Relaxed surfaces of Cu8Ag (I4/mmm)

Miller indices refer to the conventional cell with roughly a = 7.8 Å, c = 3.6 Å. A slab's termination, or an adsorbate's site, needn't be the most stable one. Unless it was free, the lattice is the bulk crystal's, which may come from another functional.

A (110) slab (2 Ag and 16 Cu atoms), relaxed in RPBE with the first 6 atoms held:
18
Lattice="3.7195 0 0 1.8597 5.6295 0 0 0 23.7529" pbc="T T F"
Ag 0 0 10.923
Cu 1.86 1.948 10.923
Cu 3.719 3.682 10.923
Cu 3.719 1.906 12.829
Cu 1.86 3.723 12.829
Cu 1.86 0 12.871
Cu 0 0 7.278
Cu 1.86 1.873 7.268
Cu 3.719 3.756 7.268
Cu 1.86 0 8.977
Cu 3.719 1.905 9.006
Cu 1.86 3.725 9.006
Cu 1.86 1.861 14.631
Cu 3.719 3.768 14.631
Cu 0 0 14.654
Cu 3.719 1.955 16.374
Cu 1.86 3.674 16.374
Ag 1.86 0 16.707

A (110) slab with H added as an adsorbate (4 Ag, 32 Cu and 1 H atoms), relaxed in RPBE with the first 24 atoms held:
37
Lattice="1.8597 5.6295 0 -7.4389 0 0 0 0 23.7529" pbc="T T F"
Ag -5.579 0 5.795
Ag -1.86 0 5.795
Cu -3.719 1.955 6.129
Cu 0 1.955 6.129
Cu -5.579 3.674 6.129
Cu -1.86 3.674 6.129
Cu -3.719 0 7.849
Cu 0 0 7.849
Cu -5.579 1.861 7.872
Cu -1.86 1.861 7.872
Cu -3.719 3.768 7.872
Cu 0 3.768 7.872
Cu -5.579 0 9.632
Cu -1.86 0 9.632
Cu -3.719 1.906 9.673
Cu 0 1.906 9.673
Cu -5.579 3.723 9.673
Cu -1.86 3.723 9.673
Ag -3.719 0 11.579
Ag 0 0 11.579
Cu -5.579 1.948 11.579
Cu -1.86 1.948 11.579
Cu -3.719 3.682 11.579
Cu 0 3.682 11.579
Cu 0.001 1.91 13.432
Cu -5.575 0 13.516
Cu -3.72 1.897 13.529
Cu -5.569 3.744 13.503
Cu -1.869 3.716 13.484
Cu -0.004 5.588 13.532
Cu -3.721 3.756 15.233
Cu -1.859 5.619 15.222
Cu -0.001 0.021 15.263
Cu -5.608 1.869 15.271
Cu -1.83 1.863 15.265
Cu 0.004 3.727 15.272
H -0.001 1.861 15.78

A (110) slab with H added as an adsorbate (4 Ag, 32 Cu and 1 H atoms), relaxed in RPBE with the first 24 atoms held:
37
Lattice="1.8597 5.6295 0 -7.4389 0 0 0 0 23.7529" pbc="T T F"
Ag -5.579 0 5.795
Ag -1.86 0 5.795
Cu -3.719 1.955 6.129
Cu 0 1.955 6.129
Cu -5.579 3.674 6.129
Cu -1.86 3.674 6.129
Cu -3.719 0 7.849
Cu 0 0 7.849
Cu -5.579 1.861 7.872
Cu -1.86 1.861 7.872
Cu -3.719 3.768 7.872
Cu 0 3.768 7.872
Cu -5.579 0 9.632
Cu -1.86 0 9.632
Cu -3.719 1.906 9.673
Cu 0 1.906 9.673
Cu -5.579 3.723 9.673
Cu -1.86 3.723 9.673
Ag -3.719 0 11.579
Ag 0 0 11.579
Cu -5.579 1.948 11.579
Cu -1.86 1.948 11.579
Cu -3.719 3.682 11.579
Cu 0 3.682 11.579
Cu -1.86 0 13.515
Cu -3.717 1.9 13.467
Cu 0.033 1.908 13.504
Cu -5.581 3.729 13.467
Cu -1.893 3.722 13.504
Cu -5.579 0 13.558
Cu -0.007 0.028 15.22
Cu -1.841 1.862 15.223
Cu -0.019 3.768 15.223
Cu -1.853 5.602 15.22
Cu -5.549 1.897 15.32
Cu -3.749 3.732 15.32
H -4.649 2.815 16.369

A (110) slab with OH added as an adsorbate (4 Ag, 32 Cu, 1 H and 1 O atoms), relaxed in RPBE with the first 24 atoms held:
38
Lattice="1.8597 5.6295 0 -7.4389 0 0 0 0 23.7529" pbc="T T F"
Ag -5.579 0 5.795
Ag -1.86 0 5.795
Cu -3.719 1.955 6.129
Cu 0 1.955 6.129
Cu -5.579 3.674 6.129
Cu -1.86 3.674 6.129
Cu -3.719 0 7.849
Cu 0 0 7.849
Cu -5.579 1.861 7.872
Cu -1.86 1.861 7.872
Cu -3.719 3.768 7.872
Cu 0 3.768 7.872
Cu -5.579 0 9.632
Cu -1.86 0 9.632
Cu -3.719 1.906 9.673
Cu 0 1.906 9.673
Cu -5.579 3.723 9.673
Cu -1.86 3.723 9.673
Ag -3.719 0 11.579
Ag 0 0 11.579
Cu -5.579 1.948 11.579
Cu -1.86 1.948 11.579
Cu -3.719 3.682 11.579
Cu 0 3.682 11.579
Cu -5.581 0.056 13.526
Cu -3.755 1.916 13.489
Cu 0.006 1.918 13.497
Cu -5.59 3.709 13.498
Cu -1.817 3.715 13.494
Cu 0.002 5.583 13.526
Cu -3.72 0.001 15.202
Cu -1.917 1.838 15.197
Cu -3.667 3.794 15.19
Cu -5.578 5.629 15.181
Cu -5.5 1.863 15.385
Cu -0.056 3.789 15.384
O 0.86 2.743 16.81
H -6.04 3.306 17.391

A (110) slab with OH added as an adsorbate (4 Ag, 32 Cu, 1 H and 1 O atoms), relaxed in RPBE with the first 24 atoms held:
38
Lattice="1.8597 5.6295 0 -7.4389 0 0 0 0 23.7529" pbc="T T F"
Ag -5.579 0 5.795
Ag -1.86 0 5.795
Cu -3.719 1.955 6.129
Cu 0 1.955 6.129
Cu -5.579 3.674 6.129
Cu -1.86 3.674 6.129
Cu -3.719 0 7.849
Cu 0 0 7.849
Cu -5.579 1.861 7.872
Cu -1.86 1.861 7.872
Cu -3.719 3.768 7.872
Cu 0 3.768 7.872
Cu -5.579 0 9.632
Cu -1.86 0 9.632
Cu -3.719 1.906 9.673
Cu 0 1.906 9.673
Cu -5.579 3.723 9.673
Cu -1.86 3.723 9.673
Ag -3.719 0 11.579
Ag 0 0 11.579
Cu -5.579 1.948 11.579
Cu -1.86 1.948 11.579
Cu -3.719 3.682 11.579
Cu 0 3.682 11.579
Cu 0.001 1.915 13.425
Cu -5.597 0.029 13.518
Cu -3.72 1.909 13.516
Cu -5.596 3.738 13.521
Cu -1.844 3.712 13.487
Cu 0.017 5.623 13.55
Cu -3.704 3.78 15.214
Cu -1.876 5.621 15.205
Cu -5.523 1.885 15.291
Cu -1.917 1.874 15.287
Cu -0.018 3.796 15.289
Cu -5.562 5.604 15.279
O -0.006 1.903 16.43
H -0.008 1.902 17.406

A (110) slab with OH added as an adsorbate (4 Ag, 32 Cu, 1 H and 1 O atoms), relaxed in RPBE with the first 24 atoms held:
38
Lattice="1.8597 5.6295 0 -7.4389 0 0 0 0 23.7529" pbc="T T F"
Cu -3.719 0 6.028
Cu 0 0 6.028
Cu -5.579 1.873 6.018
Cu -1.86 1.873 6.018
Cu -3.719 3.756 6.018
Cu 0 3.756 6.018
Cu -5.579 0 7.727
Cu -1.86 0 7.727
Cu -3.719 1.905 7.756
Cu 0 1.905 7.756
Cu -5.579 3.725 7.756
Cu -1.86 3.725 7.756
Ag -3.719 0 9.673
Ag 0 0 9.673
Cu -5.579 1.948 9.673
Cu -1.86 1.948 9.673
Cu -3.719 3.682 9.673
Cu 0 3.682 9.673
Cu -5.579 0 11.621
Cu -1.86 0 11.621
Cu -3.719 1.906 11.579
Cu 0 1.906 11.579
Cu -5.579 3.723 11.579
Cu -1.86 3.723 11.579
Cu -0.006 0.002 13.372
Cu -5.526 1.859 13.377
Cu -1.88 1.875 13.38
Cu -3.694 3.752 13.382
Cu -0.057 3.774 13.382
Cu -3.717 0 13.452
Cu 0.038 1.945 15.067
Cu -5.608 3.692 15.068
Cu -3.777 1.938 15.25
Cu -1.832 3.704 15.259
Ag -5.645 0.011 15.439
Ag 0.062 5.614 15.454
O -2.652 2.641 16.748
H -3.162 3.16 17.393

A (301) slab (4 Ag and 32 Cu atoms), relaxed in RPBE:
36
Lattice="7.9258 0 0 3.9273 6.8844 0 0 0 20.9628" pbc="T T F"
Ag 5.234 3.04 7.082
Cu 1.261 0.732 7.262
Cu 3.955 0.675 7.283
Cu 6.594 0.704 7.312
Cu 2.545 3.101 7.283
Cu 7.934 3.056 7.326
Cu 9.186 5.335 7.323
Cu 3.879 5.379 7.312
Cu 6.586 5.377 7.326
Ag 2.614 1.518 9.425
Cu 5.305 1.512 9.419
Cu 7.853 1.556 9.359
Cu 6.574 3.818 9.409
Cu 3.943 3.859 9.419
Cu 9.186 3.852 9.434
Cu 5.243 6.05 9.359
Cu 7.898 6.07 9.434
Cu 10.488 6.092 9.387
Ag 0.005 0.003 11.538
Cu 5.239 0.008 11.543
Cu 6.574 2.335 11.529
Cu 2.603 4.546 11.543
Cu 5.285 4.553 11.529
Cu 3.983 2.313 11.576
Cu 9.228 2.355 11.604
Cu 7.898 4.587 11.554
Cu 6.618 6.849 11.604
Cu 7.886 3.028 13.637
Cu 5.286 3.07 13.64
Cu 6.538 5.349 13.637
Cu 1.357 0.788 13.7
Cu 3.95 0.816 13.651
Cu 6.59 0.846 13.68
Cu 2.666 3.026 13.651
Cu 4 5.304 13.68
Ag 9.237 5.365 13.88

A (301) slab with H added as an adsorbate (4 Ag, 32 Cu and 1 H atoms), relaxed in RPBE with the first 18 atoms held:
37
Lattice="7.9258 0 0 3.9273 6.8844 0 0 0 20.9628" pbc="T T F"
Ag 5.234 3.04 5.832
Cu 1.261 0.732 6.012
Cu 3.955 0.675 6.033
Cu 2.545 3.101 6.033
Cu 6.594 0.704 6.062
Cu 7.934 3.056 6.076
Cu 9.186 5.335 6.073
Cu 3.879 5.379 6.062
Cu 6.586 5.377 6.076
Cu 7.853 1.556 8.109
Cu 5.243 6.05 8.109
Cu 10.488 6.092 8.137
Ag 2.614 1.518 8.175
Cu 5.305 1.512 8.169
Cu 6.574 3.818 8.159
Cu 3.943 3.859 8.169
Cu 9.186 3.852 8.184
Cu 7.898 6.07 8.184
Cu 5.281 4.555 10.218
Cu 5.233 0.01 10.258
Cu 3.989 2.326 10.305
Cu 6.56 2.342 10.263
Cu 9.213 2.359 10.303
Cu 2.609 4.546 10.271
Cu 7.878 4.588 10.284
Cu 6.609 6.832 10.331
Ag 3.93 6.877 10.279
Cu 7.901 3.021 12.347
Cu 1.352 0.816 12.411
Cu 3.948 0.822 12.358
Cu 6.577 0.85 12.397
Cu 2.638 3.022 12.354
Cu 5.276 3.085 12.409
Cu 6.522 5.354 12.397
Cu 3.994 5.314 12.451
Ag 9.229 5.372 12.586
H 5.285 4.566 13.357

A (301) slab with H added as an adsorbate (4 Ag, 32 Cu and 1 H atoms), relaxed in RPBE with the first 18 atoms held:
37
Lattice="7.9258 0 0 3.9273 6.8844 0 0 0 20.9628" pbc="T T F"
Ag 5.234 3.04 5.832
Cu 1.261 0.732 6.012
Cu 3.955 0.675 6.033
Cu 2.545 3.101 6.033
Cu 6.594 0.704 6.062
Cu 7.934 3.056 6.076
Cu 9.186 5.335 6.073
Cu 3.879 5.379 6.062
Cu 6.586 5.377 6.076
Cu 7.853 1.556 8.109
Cu 5.243 6.05 8.109
Cu 10.488 6.092 8.137
Ag 2.614 1.518 8.175
Cu 5.305 1.512 8.169
Cu 6.574 3.818 8.159
Cu 3.943 3.859 8.169
Cu 9.186 3.852 8.184
Cu 7.898 6.07 8.184
Cu 6.571 2.332 10.244
Cu 5.29 4.557 10.248
Ag 0.002 0.002 10.266
Cu 5.25 0.018 10.281
Cu 3.985 2.308 10.292
Cu 9.224 2.356 10.314
Cu 2.596 4.55 10.263
Cu 7.893 4.564 10.293
Cu 6.601 6.858 10.339
Cu 5.271 3.07 12.349
Cu 3.95 0.811 12.364
Cu 2.682 3.03 12.353
Cu 7.886 3.018 12.402
Cu 3.998 5.28 12.391
Cu 6.537 5.347 12.355
Cu 1.345 0.783 12.479
Cu 6.597 0.84 12.46
Ag 9.234 5.36 12.593
H 7.936 1.541 13.345

A (301) slab with H added as an adsorbate (4 Ag, 32 Cu and 1 H atoms), relaxed in RPBE with the first 18 atoms held:
37
Lattice="7.9258 0 0 3.9273 6.8844 0 0 0 20.9628" pbc="T T F"
Ag 5.234 3.04 5.832
Cu 1.261 0.732 6.012
Cu 3.955 0.675 6.033
Cu 2.545 3.101 6.033
Cu 6.594 0.704 6.062
Cu 7.934 3.056 6.076
Cu 9.186 5.335 6.073
Cu 3.879 5.379 6.062
Cu 6.586 5.377 6.076
Cu 7.853 1.556 8.109
Cu 5.243 6.05 8.109
Cu 10.488 6.092 8.137
Ag 2.614 1.518 8.175
Cu 5.305 1.512 8.169
Cu 6.574 3.818 8.159
Cu 3.943 3.859 8.169
Cu 9.186 3.852 8.184
Cu 7.898 6.07 8.184
Ag 0.005 0.003 10.243
Cu 5.247 0.009 10.276
Cu 3.987 2.315 10.29
Cu 6.575 2.323 10.262
Cu 9.224 2.346 10.333
Cu 2.608 4.553 10.276
Cu 5.276 4.56 10.262
Cu 7.897 4.587 10.266
Cu 6.609 6.849 10.333
Cu 7.88 3.051 12.346
Cu 6.555 5.333 12.346
Cu 3.953 0.822 12.36
Cu 2.672 3.027 12.36
Cu 5.278 3.066 12.354
Cu 1.344 0.78 12.476
Cu 6.62 0.834 12.463
Cu 4.005 5.337 12.463
Ag 9.221 5.356 12.604
H 0.004 0.002 13.312

A (301) slab with H added as an adsorbate (4 Ag, 32 Cu and 1 H atoms), relaxed in RPBE with the first 18 atoms held:
37
Lattice="7.9258 0 0 3.9273 6.8844 0 0 0 20.9628" pbc="T T F"
Ag 5.234 3.04 5.832
Cu 1.261 0.732 6.012
Cu 3.955 0.675 6.033
Cu 2.545 3.101 6.033
Cu 6.594 0.704 6.062
Cu 7.934 3.056 6.076
Cu 9.186 5.335 6.073
Cu 3.879 5.379 6.062
Cu 6.586 5.377 6.076
Cu 7.853 1.556 8.109
Cu 5.243 6.05 8.109
Cu 10.488 6.092 8.137
Ag 2.614 1.518 8.175
Cu 5.305 1.512 8.169
Cu 6.574 3.818 8.159
Cu 3.943 3.859 8.169
Cu 9.186 3.852 8.184
Cu 7.898 6.07 8.184
Cu 5.281 4.554 10.246
Cu 5.236 0.009 10.266
Cu 3.979 2.314 10.294
Cu 6.55 2.342 10.273
Cu 9.245 2.362 10.347
Cu 2.597 4.549 10.254
Cu 7.893 4.579 10.279
Cu 6.606 6.846 10.317
Ag 3.926 6.872 10.284
Cu 6.541 5.366 12.349
Cu 1.347 0.797 12.421
Cu 3.936 0.801 12.356
Cu 6.579 0.852 12.402
Cu 2.663 3.035 12.424
Cu 7.875 3.032 12.357
Cu 5.266 3.079 12.421
Cu 3.992 5.325 12.463
Ag 9.212 5.375 12.599
H 3.944 3.821 13.336

A (301) slab with OH added as an adsorbate (4 Ag, 32 Cu, 1 H and 1 O atoms), relaxed in RPBE with the first 18 atoms held:
38
Lattice="7.9258 0 0 3.9273 6.8844 0 0 0 20.9628" pbc="T T F"
Ag 5.234 3.04 5.832
Cu 1.261 0.732 6.012
Cu 3.955 0.675 6.033
Cu 2.545 3.101 6.033
Cu 6.594 0.704 6.062
Cu 7.934 3.056 6.076
Cu 9.186 5.335 6.073
Cu 3.879 5.379 6.062
Cu 6.586 5.377 6.076
Cu 7.853 1.556 8.109
Cu 5.243 6.05 8.109
Cu 10.488 6.092 8.137
Ag 2.614 1.518 8.175
Cu 5.305 1.512 8.169
Cu 6.574 3.818 8.159
Cu 3.943 3.859 8.169
Cu 9.186 3.852 8.184
Cu 7.898 6.07 8.184
Cu 7.895 4.586 10.25
Ag -0.001 0 10.327
Cu 5.248 0.016 10.274
Cu 3.987 2.316 10.276
Cu 6.575 2.316 10.264
Cu 9.227 2.338 10.336
Cu 2.615 4.551 10.274
Cu 5.27 4.563 10.264
Cu 6.603 6.856 10.336
Cu 5.277 3.065 12.348
Cu 7.881 3.068 12.33
Cu 6.57 5.325 12.33
Cu 3.958 0.826 12.358
Cu 2.679 3.028 12.358
Cu 1.432 0.832 12.505
Cu 6.521 0.906 12.502
Cu 4.018 5.215 12.502
Ag 9.218 5.354 12.569
O 11.846 6.88 13.752
H 0.01 0.006 14.724

A (301) slab with OH added as an adsorbate (4 Ag, 32 Cu, 1 H and 1 O atoms), relaxed in RPBE with the first 18 atoms held:
38
Lattice="7.9258 0 0 3.9273 6.8844 0 0 0 20.9628" pbc="T T F"
Ag 5.234 3.04 5.832
Cu 1.261 0.732 6.012
Cu 3.955 0.675 6.033
Cu 2.545 3.101 6.033
Cu 6.594 0.704 6.062
Cu 7.934 3.056 6.076
Cu 9.186 5.335 6.073
Cu 3.879 5.379 6.062
Cu 6.586 5.377 6.076
Cu 7.853 1.556 8.109
Cu 5.243 6.05 8.109
Cu 10.488 6.092 8.137
Ag 2.614 1.518 8.175
Cu 5.305 1.512 8.169
Cu 6.574 3.818 8.159
Cu 3.943 3.859 8.169
Cu 9.186 3.852 8.184
Cu 7.898 6.07 8.184
Cu 5.291 4.56 10.234
Cu 5.255 0.013 10.277
Ag 7.931 0.017 10.312
Cu 3.99 2.307 10.278
Cu 6.583 2.33 10.267
Cu 2.601 4.549 10.254
Cu 7.899 4.562 10.29
Cu 6.605 6.854 10.337
Cu 9.221 2.347 10.352
Cu 2.705 3.032 12.344
Cu 5.254 3.078 12.336
Cu 6.549 5.328 12.348
Cu 3.967 0.806 12.353
Cu 7.861 3.099 12.406
Cu 4.006 5.252 12.386
Cu 1.472 0.709 12.507
Cu 6.494 0.826 12.463
Ag 9.248 5.348 12.597
O 7.968 1.504 13.74
H 7.939 1.557 14.71

A (301) slab with OH added as an adsorbate (4 Ag, 32 Cu, 1 H and 1 O atoms), relaxed in RPBE with the first 18 atoms held:
38
Lattice="7.9258 0 0 3.9273 6.8844 0 0 0 20.9628" pbc="T T F"
Ag 5.234 3.04 5.832
Cu 1.261 0.732 6.012
Cu 3.955 0.675 6.033
Cu 2.545 3.101 6.033
Cu 6.594 0.704 6.062
Cu 7.934 3.056 6.076
Cu 9.186 5.335 6.073
Cu 3.879 5.379 6.062
Cu 6.586 5.377 6.076
Cu 7.853 1.556 8.109
Cu 5.243 6.05 8.109
Cu 10.488 6.092 8.137
Ag 2.614 1.518 8.175
Cu 5.305 1.512 8.169
Cu 6.574 3.818 8.159
Cu 3.943 3.859 8.169
Cu 9.186 3.852 8.184
Cu 7.898 6.07 8.184
Cu 5.238 0.002 10.24
Cu 5.285 4.553 10.233
Ag 0.015 0.011 10.284
Cu 3.965 2.319 10.314
Cu 6.591 2.342 10.267
Cu 2.607 4.525 10.284
Cu 7.902 4.564 10.29
Cu 6.607 6.852 10.34
Cu 9.232 2.351 10.368
Cu 3.984 0.79 12.345
Cu 6.548 0.828 12.377
Cu 5.278 3.07 12.355
Cu 7.805 3.056 12.438
Cu 4.008 5.294 12.404
Cu 6.538 5.327 12.354
Cu 1.371 0.67 12.52
Cu 2.743 3.043 12.457
Ag 9.241 5.378 12.577
O 9.221 2.302 13.775
H 9.224 2.29 14.747
